Relaxed structures from a DFT study of a neutral In atom on Si's site in clean Si(001)-2×1, with its top two layers of Ge

They can include metastable forms and reference structures, such as a clean host or a free molecule. Learned potentials proposed many of the starting structures, and made any amorphous part.

A slab (Ge32H32InSi191, net moment 1 μB), relaxed in r2SCAN+rVV10 with the first 64 atoms held:
256
Lattice="15.3748 0 0 0 15.3748 0 0 0 32.5" pbc="T T F"
H 1.133 1.922 6
H 2.711 1.922 6
H 4.977 1.922 6
H 6.554 1.922 6
H 8.82 1.922 6
H 10.398 1.922 6
H 12.664 1.922 6
H 14.242 1.922 6
H 1.133 5.766 6
H 2.711 5.766 6
H 4.977 5.766 6
H 6.554 5.766 6
H 8.82 5.766 6
H 10.398 5.766 6
H 12.664 5.766 6
H 14.242 5.766 6
H 1.133 9.609 6
H 2.711 9.609 6
H 4.977 9.609 6
H 6.554 9.609 6
H 8.82 9.609 6
H 10.398 9.609 6
H 12.664 9.609 6
H 14.242 9.609 6
H 1.133 13.453 6
H 2.711 13.453 6
H 4.977 13.453 6
H 6.554 13.453 6
H 8.82 13.453 6
H 10.398 13.453 6
H 12.664 13.453 6
H 14.242 13.453 6
Si 0 1.922 6.968
Si 3.844 1.922 6.968
Si 7.687 1.922 6.968
Si 11.531 1.922 6.968
Si 0 5.766 6.968
Si 3.844 5.766 6.968
Si 7.687 5.766 6.968
Si 11.531 5.766 6.968
Si 0 9.609 6.968
Si 3.844 9.609 6.968
Si 7.687 9.609 6.968
Si 11.531 9.609 6.968
Si 0 13.453 6.968
Si 3.844 13.453 6.968
Si 7.687 13.453 6.968
Si 11.531 13.453 6.968
Si 0 0 8.327
Si 3.844 0 8.327
Si 7.687 0 8.327
Si 11.531 0 8.327
Si 0 3.844 8.327
Si 3.844 3.844 8.327
Si 7.687 3.844 8.327
Si 11.531 3.844 8.327
Si 0 7.687 8.327
Si 3.844 7.687 8.327
Si 7.687 7.687 8.327
Si 11.531 7.687 8.327
Si 0 11.531 8.327
Si 3.844 11.531 8.327
Si 7.687 11.531 8.327
Si 11.531 11.531 8.327
Si 1.921 0.001 9.681
Si 5.765 0 9.687
Si 9.609 0.001 9.682
Si 13.453 0 9.687
Si 1.922 3.845 9.681
Si 5.766 3.844 9.686
Si 9.609 3.844 9.682
Si 13.453 3.844 9.687
Si 1.922 7.686 9.681
Si 5.765 7.687 9.687
Si 9.609 7.687 9.682
Si 13.453 7.687 9.687
Si 1.922 11.531 9.682
Si 5.766 11.531 9.687
Si 9.609 11.531 9.682
Si 13.453 11.531 9.687
Si 1.922 1.924 11.036
Si 5.766 1.923 11.047
Si 9.609 1.923 11.038
Si 13.453 1.923 11.047
Si 1.922 5.765 11.039
Si 5.766 5.765 11.048
Si 9.609 5.765 11.039
Si 13.453 5.765 11.048
Si 1.922 9.607 11.036
Si 5.766 9.608 11.047
Si 9.609 9.608 11.038
Si 13.453 9.608 11.047
Si 1.921 13.455 11.036
Si 5.765 13.453 11.048
Si 9.609 13.453 11.037
Si 13.453 13.453 11.048
Si 0.006 1.924 12.4
Si 3.838 1.925 12.399
Si 7.693 1.923 12.401
Si 11.526 1.924 12.401
Si 0.005 5.765 12.403
Si 3.838 5.764 12.402
Si 7.693 5.765 12.402
Si 11.526 5.765 12.402
Si 0.007 9.605 12.4
Si 3.838 9.608 12.4
Si 7.693 9.608 12.401
Si 11.526 9.608 12.402
Si 0.007 13.452 12.402
Si 3.836 13.456 12.401
Si 7.693 13.454 12.402
Si 11.525 13.453 12.401
Si 0.014 0.003 13.758
Si 3.838 0.006 13.757
Si 7.7 0.002 13.761
Si 11.525 0.002 13.759
Si 0.006 3.843 13.763
Si 3.834 3.843 13.763
Si 7.694 3.844 13.763
Si 11.52 3.844 13.763
Si 0.009 7.685 13.763
Si 3.837 7.686 13.761
Si 7.698 7.686 13.762
Si 11.524 7.686 13.762
Si 0.009 11.526 13.757
Si 3.827 11.532 13.756
Si 7.693 11.531 13.758
Si 11.52 11.531 13.759
Si 1.928 0.002 15.136
Si 5.768 0.01 15.099
Si 9.614 0.004 15.137
Si 13.458 0.001 15.096
Si 1.919 3.841 15.14
Si 5.764 3.845 15.106
Si 9.606 3.845 15.141
Si 13.45 3.843 15.105
Si 1.925 7.683 15.138
Si 5.768 7.688 15.103
Si 9.612 7.686 15.14
Si 13.454 7.684 15.106
Si 1.917 11.523 15.14
Si 5.756 11.539 15.091
Si 9.606 11.529 15.136
Si 13.453 11.525 15.095
Si 5.756 9.62 16.44
Si 13.466 13.449 16.438
Si 5.759 13.461 16.442
Si 1.926 1.921 16.509
Si 5.776 1.927 16.463
Si 9.612 1.925 16.511
Si 13.452 1.919 16.453
Si 1.921 5.762 16.506
Si 5.767 5.766 16.458
Si 9.609 5.765 16.509
Si 13.448 5.763 16.461
Si 1.917 9.599 16.512
Si 9.606 9.608 16.506
Si 13.446 9.608 16.454
Si 1.924 13.451 16.497
Si 9.611 13.454 16.496
Si 3.878 1.928 17.843
Si 11.56 1.923 17.844
Si 15.348 1.907 17.836
Si 3.869 5.764 17.84
Si 7.662 5.772 17.844
Si 11.552 5.761 17.849
Si 15.348 5.756 17.841
Si 3.872 9.61 17.84
Si 7.646 9.624 17.822
Si 11.553 9.601 17.844
Si 15.338 9.59 17.842
Si 11.572 13.443 17.812
Si 15.356 13.448 17.831
Si 3.868 13.454 17.833
Si 7.654 13.471 17.819
Si 7.672 1.932 17.856
Si 3.876 0.001 19.192
Si 7.65 -0.001 19.205
Si 3.906 3.85 19.209
Si 11.583 3.844 19.217
Si 15.349 3.827 19.191
Si 7.684 3.862 19.221
Si 3.867 7.685 19.2
Si 7.613 7.709 19.182
Si 11.529 7.68 19.211
Si 15.299 7.668 19.212
Si 3.892 11.534 19.197
Si 11.586 11.537 19.187
Si 15.353 11.522 19.183
Si 7.651 11.555 19.17
Si 11.577 15.355 19.174
Si 15.33 15.361 19.203
Si 9.612 11.594 20.442
Si 1.918 -0.001 20.479
Si 1.933 3.829 20.47
Si 9.641 3.805 20.507
Si 1.899 7.693 20.469
Si 9.549 7.762 20.455
Si 1.932 11.525 20.476
Si 9.631 15.341 20.46
Si 5.752 0.001 20.632
Si 5.8 3.846 20.65
Si 13.479 3.817 20.642
Si 5.748 7.685 20.644
Si 5.787 11.544 20.624
Si 13.48 11.519 20.618
Si 13.437 15.351 20.632
Si 13.404 7.654 20.659
Si 9.618 9.685 21.727
Si 1.93 1.918 21.823
Si 9.621 1.869 21.763
Si 1.904 5.762 21.773
Si 1.917 9.606 21.819
Si 1.926 13.449 21.804
Si 9.621 13.459 21.832
Si 5.776 1.921 22.014
Si 13.454 1.891 22.017
Si 5.728 5.766 22.045
Si 5.743 9.619 21.999
Si 13.457 9.598 21.997
Si 13.459 13.426 22.013
Si 5.768 13.458 22.016
Si 13.477 5.718 22.052
In 9.532 5.846 22.14
Ge 7.79 1.815 23.283
Ge 11.454 1.961 23.324
Ge 3.729 5.634 23.318
Ge 0.09 5.88 23.338
Ge 7.762 9.572 23.264
Ge 11.44 9.677 23.258
Ge 3.786 13.326 23.35
Ge 0.064 13.568 23.347
Ge 0.057 1.766 23.365
Ge 3.804 2.066 23.365
Ge 0.044 9.457 23.361
Ge 3.785 9.753 23.368
Ge 11.497 13.223 23.379
Ge 7.743 13.624 23.368
Ge 11.758 5.427 23.694
Ge 7.334 5.763 23.831
Ge 2.875 0.01 24.194
Ge 0.99 3.821 24.195
Ge 10.849 7.529 24.216
Ge 2.85 7.696 24.188
Ge 0.973 11.511 24.194
Ge 8.694 11.576 24.208
Ge 10.546 15.278 24.185
Ge 8.639 3.859 24.257
Ge 8.428 7.724 24.721
Ge 8.188 0.057 25.039
Ge 3.352 3.862 25.04
Ge 0.491 7.665 25.042
Ge 11.058 11.403 25.044
Ge 3.337 11.544 25.047
Ge 0.512 15.351 25.045
Ge 11.008 3.602 25.184

A slab (Ge32H32InSi191, net moment 1 μB), relaxed in r2SCAN+rVV10 with the first 64 atoms held:
256
Lattice="15.3748 0 0 0 15.3748 0 0 0 32.5" pbc="T T F"
H 1.133 1.922 6
H 2.711 1.922 6
H 4.977 1.922 6
H 6.554 1.922 6
H 8.82 1.922 6
H 10.398 1.922 6
H 12.664 1.922 6
H 14.242 1.922 6
H 1.133 5.766 6
H 2.711 5.766 6
H 4.977 5.766 6
H 6.554 5.766 6
H 8.82 5.766 6
H 10.398 5.766 6
H 12.664 5.766 6
H 14.242 5.766 6
H 1.133 9.609 6
H 2.711 9.609 6
H 4.977 9.609 6
H 6.554 9.609 6
H 8.82 9.609 6
H 10.398 9.609 6
H 12.664 9.609 6
H 14.242 9.609 6
H 1.133 13.453 6
H 2.711 13.453 6
H 4.977 13.453 6
H 6.554 13.453 6
H 8.82 13.453 6
H 10.398 13.453 6
H 12.664 13.453 6
H 14.242 13.453 6
Si 0 1.922 6.968
Si 3.844 1.922 6.968
Si 7.687 1.922 6.968
Si 11.531 1.922 6.968
Si 0 5.766 6.968
Si 3.844 5.766 6.968
Si 7.687 5.766 6.968
Si 11.531 5.766 6.968
Si 0 9.609 6.968
Si 3.844 9.609 6.968
Si 7.687 9.609 6.968
Si 11.531 9.609 6.968
Si 0 13.453 6.968
Si 3.844 13.453 6.968
Si 7.687 13.453 6.968
Si 11.531 13.453 6.968
Si 0 0 8.327
Si 3.844 0 8.327
Si 7.687 0 8.327
Si 11.531 0 8.327
Si 0 3.844 8.327
Si 3.844 3.844 8.327
Si 7.687 3.844 8.327
Si 11.531 3.844 8.327
Si 0 7.687 8.327
Si 3.844 7.687 8.327
Si 7.687 7.687 8.327
Si 11.531 7.687 8.327
Si 0 11.531 8.327
Si 3.844 11.531 8.327
Si 7.687 11.531 8.327
Si 11.531 11.531 8.327
Si 1.923 0 9.682
Si 5.766 0 9.686
Si 9.609 0 9.682
Si 13.453 0 9.68
Si 1.922 3.843 9.683
Si 5.765 3.844 9.687
Si 9.609 3.843 9.683
Si 13.453 3.843 9.687
Si 1.922 7.687 9.683
Si 5.766 7.687 9.687
Si 9.609 7.688 9.683
Si 13.453 7.687 9.686
Si 1.922 11.532 9.683
Si 5.765 11.531 9.687
Si 9.609 11.532 9.683
Si 13.453 11.532 9.687
Si 1.923 1.921 11.04
Si 5.765 1.92 11.047
Si 9.608 1.921 11.04
Si 13.453 1.916 11.041
Si 1.922 5.765 11.039
Si 5.765 5.766 11.047
Si 9.609 5.765 11.039
Si 13.453 5.766 11.046
Si 1.922 9.609 11.039
Si 5.765 9.609 11.047
Si 9.609 9.61 11.039
Si 13.453 9.609 11.046
Si 1.923 13.454 11.04
Si 5.765 13.454 11.047
Si 9.608 13.454 11.04
Si 13.453 13.458 11.041
Si 0.002 1.915 12.397
Si 3.84 1.921 12.403
Si 7.69 1.921 12.403
Si 11.53 1.916 12.397
Si 0.004 5.765 12.401
Si 3.839 5.766 12.402
Si 7.692 5.765 12.403
Si 11.527 5.766 12.401
Si 0.004 9.609 12.401
Si 3.839 9.609 12.403
Si 7.692 9.609 12.402
Si 11.527 9.61 12.401
Si 0.002 13.458 12.397
Si 3.84 13.454 12.404
Si 7.69 13.453 12.404
Si 11.53 13.46 12.397
Si 11.533 3.836 13.75
Si 0.006 0 13.766
Si 3.835 0 13.766
Si 7.69 0 13.765
Si 11.519 0 13.766
Si 0.004 3.836 13.752
Si 3.84 3.843 13.76
Si 7.696 3.843 13.762
Si 0.005 7.687 13.761
Si 3.834 7.688 13.763
Si 7.693 7.687 13.762
Si 11.522 7.688 13.761
Si 0.004 11.538 13.752
Si 3.84 11.532 13.761
Si 7.696 11.531 13.762
Si 11.534 11.54 13.75
Si 1.922 0 15.145
Si 5.762 0 15.114
Si 9.601 0 15.144
Si 13.45 0 15.108
Si 1.916 3.833 15.121
Si 5.767 3.849 15.11
Si 9.623 3.832 15.119
Si 13.456 3.844 15.103
Si 1.918 7.688 15.137
Si 5.764 7.688 15.106
Si 9.607 7.688 15.136
Si 13.45 7.688 15.106
Si 1.917 11.541 15.122
Si 5.767 11.526 15.11
Si 9.623 11.543 15.119
Si 13.456 11.531 15.103
Si 1.926 1.925 16.507
Si 5.764 1.927 16.465
Si 9.603 1.925 16.507
Si 13.451 1.924 16.458
Si 1.911 5.747 16.482
Si 9.622 5.746 16.48
Si 5.765 5.77 16.466
Si 13.453 5.765 16.46
Si 1.912 9.627 16.483
Si 5.765 9.604 16.467
Si 9.623 9.629 16.479
Si 13.454 9.61 16.46
Si 1.926 13.45 16.508
Si 5.764 13.448 16.465
Si 9.603 13.449 16.507
Si 13.452 13.451 16.459
Si 11.551 1.922 17.839
Si 15.352 1.93 17.838
Si 3.842 5.764 17.818
Si 7.691 5.755 17.815
Si 11.553 5.77 17.84
Si 15.354 5.767 17.84
Si 3.843 9.61 17.822
Si 7.692 9.621 17.814
Si 11.554 9.603 17.839
Si 15.354 9.61 17.84
Si 15.353 13.447 17.84
Si 11.55 13.45 17.839
Si 3.87 1.927 17.854
Si 7.657 1.934 17.853
Si 3.871 13.448 17.855
Si 7.657 13.441 17.854
Si 3.794 7.685 19.143
Si 7.783 7.688 19.114
Si 3.895 0.001 19.217
Si 7.655 0 19.2
Si 11.573 -0.001 19.196
Si 15.353 0.002 19.184
Si 11.55 3.847 19.195
Si 15.326 3.849 19.206
Si 3.87 3.859 19.208
Si 7.633 3.858 19.221
Si 11.601 7.687 19.215
Si 15.341 7.688 19.204
Si 3.871 11.517 19.21
Si 7.633 11.516 19.222
Si 11.551 11.525 19.195
Si 15.327 11.527 19.206
Si 1.927 0.004 20.484
Si 9.613 -0.001 20.481
Si 9.597 3.846 20.492
Si 1.911 3.852 20.49
Si 1.909 7.691 20.487
Si 9.651 7.685 20.48
Si 1.911 11.529 20.491
Si 9.598 11.523 20.493
Si 13.473 0.001 20.612
Si 13.428 3.847 20.63
Si 13.48 7.687 20.631
Si 13.429 11.527 20.63
Si 5.787 0.001 20.655
Si 5.74 3.84 20.667
In 5.811 7.69 20.691
Si 5.741 11.537 20.669
Si 1.918 1.927 21.815
Si 9.61 1.918 21.816
Si 1.935 5.769 21.833
Si 9.6 5.766 21.83
Si 1.94 9.612 21.834
Si 9.603 9.603 21.834
Si 1.917 13.456 21.815
Si 9.609 13.453 21.813
Si 5.765 1.915 22.046
Si 13.448 1.916 21.994
Si 13.454 5.768 22.013
Si 13.457 9.606 22.013
Si 5.764 13.462 22.047
Si 13.449 13.46 21.993
Si 5.765 5.624 22.21
Si 5.771 9.75 22.21
Ge 11.484 1.78 23.344
Ge 0.04 2.047 23.344
Ge 0.039 13.323 23.345
Ge 11.484 13.595 23.341
Ge 3.77 1.796 23.373
Ge 7.755 2.075 23.376
Ge 0.05 5.625 23.363
Ge 7.784 5.59 23.442
Ge 3.76 5.856 23.439
Ge 11.481 5.902 23.359
Ge 3.766 9.517 23.443
Ge 11.484 9.471 23.361
Ge 0.054 9.745 23.361
Ge 7.786 9.793 23.449
Ge 7.758 13.31 23.372
Ge 3.768 13.578 23.37
Ge 8.697 0.005 24.197
Ge 10.597 3.835 24.225
Ge 0.958 7.684 24.223
Ge 10.602 11.541 24.223
Ge 0.968 15.372 24.202
Ge 2.774 3.811 24.273
Ge 8.689 7.69 24.251
Ge 2.776 11.56 24.272
Ge 11.055 -0.001 25.05
Ge 0.405 3.821 25.066
Ge 8.273 3.802 25.133
Ge 3.307 7.685 25.103
Ge 11.059 7.686 25.063
Ge 0.408 11.55 25.065
Ge 8.28 11.584 25.131
Ge 3.322 15.373 25.067

A slab (Ge32H32InSi191, net moment 1 μB), relaxed in r2SCAN+rVV10 with the first 64 atoms held:
256
Lattice="15.3748 0 0 0 15.3748 0 0 0 32.5" pbc="T T F"
H 1.133 1.922 6
H 2.711 1.922 6
H 4.977 1.922 6
H 6.554 1.922 6
H 8.82 1.922 6
H 10.398 1.922 6
H 12.664 1.922 6
H 14.242 1.922 6
H 1.133 5.766 6
H 2.711 5.766 6
H 4.977 5.766 6
H 6.554 5.766 6
H 8.82 5.766 6
H 10.398 5.766 6
H 12.664 5.766 6
H 14.242 5.766 6
H 1.133 9.609 6
H 2.711 9.609 6
H 4.977 9.609 6
H 6.554 9.609 6
H 8.82 9.609 6
H 10.398 9.609 6
H 12.664 9.609 6
H 14.242 9.609 6
H 1.133 13.453 6
H 2.711 13.453 6
H 4.977 13.453 6
H 6.554 13.453 6
H 8.82 13.453 6
H 10.398 13.453 6
H 12.664 13.453 6
H 14.242 13.453 6
Si 0 1.922 6.968
Si 3.844 1.922 6.968
Si 7.687 1.922 6.968
Si 11.531 1.922 6.968
Si 0 5.766 6.968
Si 3.844 5.766 6.968
Si 7.687 5.766 6.968
Si 11.531 5.766 6.968
Si 0 9.609 6.968
Si 3.844 9.609 6.968
Si 7.687 9.609 6.968
Si 11.531 9.609 6.968
Si 0 13.453 6.968
Si 3.844 13.453 6.968
Si 7.687 13.453 6.968
Si 11.531 13.453 6.968
Si 0 0 8.327
Si 3.844 0 8.327
Si 7.687 0 8.327
Si 11.531 0 8.327
Si 0 3.844 8.327
Si 3.844 3.844 8.327
Si 7.687 3.844 8.327
Si 11.531 3.844 8.327
Si 0 7.687 8.327
Si 3.844 7.687 8.327
Si 7.687 7.687 8.327
Si 11.531 7.687 8.327
Si 0 11.531 8.327
Si 3.844 11.531 8.327
Si 7.687 11.531 8.327
Si 11.531 11.531 8.327
Si 1.922 0 9.682
Si 5.765 0 9.686
Si 9.609 0 9.682
Si 13.453 0 9.68
Si 1.922 3.843 9.683
Si 5.766 3.843 9.687
Si 9.609 3.843 9.683
Si 13.453 3.843 9.687
Si 1.922 7.687 9.683
Si 5.765 7.687 9.687
Si 9.609 7.687 9.683
Si 13.453 7.687 9.686
Si 1.922 11.531 9.683
Si 5.766 11.531 9.687
Si 9.609 11.532 9.683
Si 13.453 11.532 9.687
Si 1.923 1.921 11.04
Si 5.766 1.92 11.047
Si 9.608 1.921 11.04
Si 13.452 1.916 11.041
Si 1.922 5.765 11.039
Si 5.766 5.765 11.047
Si 9.609 5.765 11.039
Si 13.453 5.765 11.046
Si 1.922 9.61 11.039
Si 5.766 9.609 11.047
Si 9.609 9.609 11.039
Si 13.453 9.609 11.046
Si 1.923 13.454 11.04
Si 5.766 13.454 11.047
Si 9.608 13.454 11.04
Si 13.453 13.458 11.041
Si 0.001 1.915 12.396
Si 3.841 1.921 12.404
Si 7.691 1.92 12.403
Si 11.529 1.916 12.397
Si 0.004 5.765 12.401
Si 3.839 5.766 12.402
Si 7.692 5.766 12.403
Si 11.527 5.765 12.401
Si 0.004 9.609 12.401
Si 3.839 9.61 12.403
Si 7.692 9.608 12.402
Si 11.527 9.61 12.401
Si 0.001 13.459 12.397
Si 3.841 13.454 12.403
Si 7.691 13.454 12.403
Si 11.529 13.459 12.397
Si 15.372 3.835 13.75
Si 0.012 -0.001 13.766
Si 3.841 0 13.765
Si 7.696 -0.001 13.766
Si 11.525 0 13.766
Si 3.835 3.843 13.762
Si 7.691 3.843 13.761
Si 11.527 3.836 13.752
Si 0.01 7.687 13.761
Si 3.839 7.688 13.762
Si 7.697 7.687 13.763
Si 11.526 7.688 13.761
Si 3.835 11.532 13.762
Si 7.692 11.531 13.761
Si 11.528 11.539 13.752
Si 15.373 11.538 13.75
Si 1.93 0 15.145
Si 5.769 0 15.114
Si 9.609 0 15.144
Si 13.456 0 15.108
Si 1.908 3.832 15.119
Si 5.764 3.849 15.11
Si 9.614 3.833 15.122
Si 13.45 3.844 15.103
Si 1.924 7.687 15.136
Si 5.768 7.688 15.106
Si 9.613 7.688 15.137
Si 13.456 7.688 15.106
Si 1.908 11.542 15.12
Si 5.764 11.526 15.11
Si 9.615 11.541 15.121
Si 13.45 11.531 15.103
Si 1.928 1.925 16.507
Si 5.767 1.926 16.464
Si 9.605 1.924 16.507
Si 13.454 1.924 16.459
Si 1.908 5.746 16.479
Si 9.62 5.748 16.482
Si 5.766 5.77 16.466
Si 13.452 5.765 16.46
Si 1.91 9.628 16.481
Si 5.767 9.604 16.466
Si 9.62 9.627 16.482
Si 13.453 9.61 16.46
Si 1.928 13.449 16.507
Si 5.767 13.448 16.465
Si 9.605 13.449 16.507
Si 13.455 13.45 16.458
Si 11.553 1.928 17.839
Si 15.355 1.924 17.839
Si 3.839 5.754 17.814
Si 7.688 5.765 17.821
Si 11.552 5.765 17.839
Si 15.352 5.772 17.839
Si 3.841 9.62 17.816
Si 7.689 9.611 17.82
Si 11.553 9.608 17.839
Si 15.353 9.605 17.84
Si 11.554 13.445 17.838
Si 15.355 13.453 17.839
Si 3.874 1.934 17.853
Si 7.66 1.926 17.855
Si 3.874 13.441 17.854
Si 7.66 13.448 17.855
Si 3.749 7.686 19.115
Si 7.738 7.688 19.144
Si 3.876 0 19.2
Si 7.636 -0.001 19.217
Si 15.334 0.001 19.197
Si 11.579 3.848 19.206
Si 15.355 3.85 19.194
Si 3.897 3.858 19.22
Si 7.66 3.858 19.207
Si 11.565 7.687 19.204
Si 15.305 7.688 19.215
Si 3.899 11.517 19.222
Si 7.661 11.517 19.209
Si 11.58 11.526 19.206
Si 15.356 11.527 19.195
Si 11.553 15.373 19.183
Si 1.918 0.003 20.481
Si 9.619 3.849 20.489
Si 1.932 3.852 20.491
Si 1.881 7.69 20.48
Si 9.624 7.685 20.487
Si 1.935 11.529 20.493
Si 9.621 11.524 20.49
Si 9.605 15.373 20.484
Si 13.433 0 20.612
Si 13.477 3.848 20.63
Si 13.426 7.687 20.631
Si 13.478 11.528 20.63
Si 5.744 0.001 20.656
Si 5.789 3.84 20.666
In 5.721 7.691 20.693
Si 5.791 11.537 20.669
Si 1.921 1.924 21.814
Si 9.612 1.922 21.812
Si 1.928 5.771 21.832
Si 9.594 5.764 21.834
Si 1.931 9.61 21.832
Si 9.596 9.607 21.832
Si 9.615 13.45 21.815
Si 1.923 13.458 21.816
Si 5.766 1.915 22.046
Si 13.457 1.916 21.993
Si 13.45 5.768 22.013
Si 13.452 9.606 22.012
Si 5.767 13.461 22.048
Si 13.459 13.46 21.993
Si 5.762 5.623 22.209
Si 5.765 9.752 22.212
Ge 0.046 1.779 23.342
Ge 11.489 2.049 23.342
Ge 11.494 13.326 23.346
Ge 0.049 13.593 23.342
Ge 7.763 1.801 23.368
Ge 3.773 2.07 23.372
Ge 3.745 5.588 23.445
Ge 11.478 5.627 23.363
Ge 0.048 5.901 23.361
Ge 7.766 5.861 23.441
Ge 0.05 9.469 23.36
Ge 7.773 9.523 23.44
Ge 11.481 9.745 23.362
Ge 3.746 9.792 23.446
Ge 3.776 13.306 23.377
Ge 7.764 13.581 23.373
Ge 2.835 0.001 24.197
Ge 10.561 0 24.202
Ge 0.929 3.833 24.227
Ge 2.841 7.689 24.249
Ge 10.573 7.687 24.226
Ge 0.929 11.538 24.227
Ge 8.754 3.817 24.275
Ge 8.764 11.566 24.275
Ge 0.477 -0.001 25.049
Ge 8.208 0.006 25.066
Ge 3.254 3.796 25.132
Ge 11.123 3.822 25.065
Ge 0.472 7.687 25.063
Ge 8.224 7.691 25.102
Ge 3.252 11.579 25.135
Ge 11.132 11.551 25.066
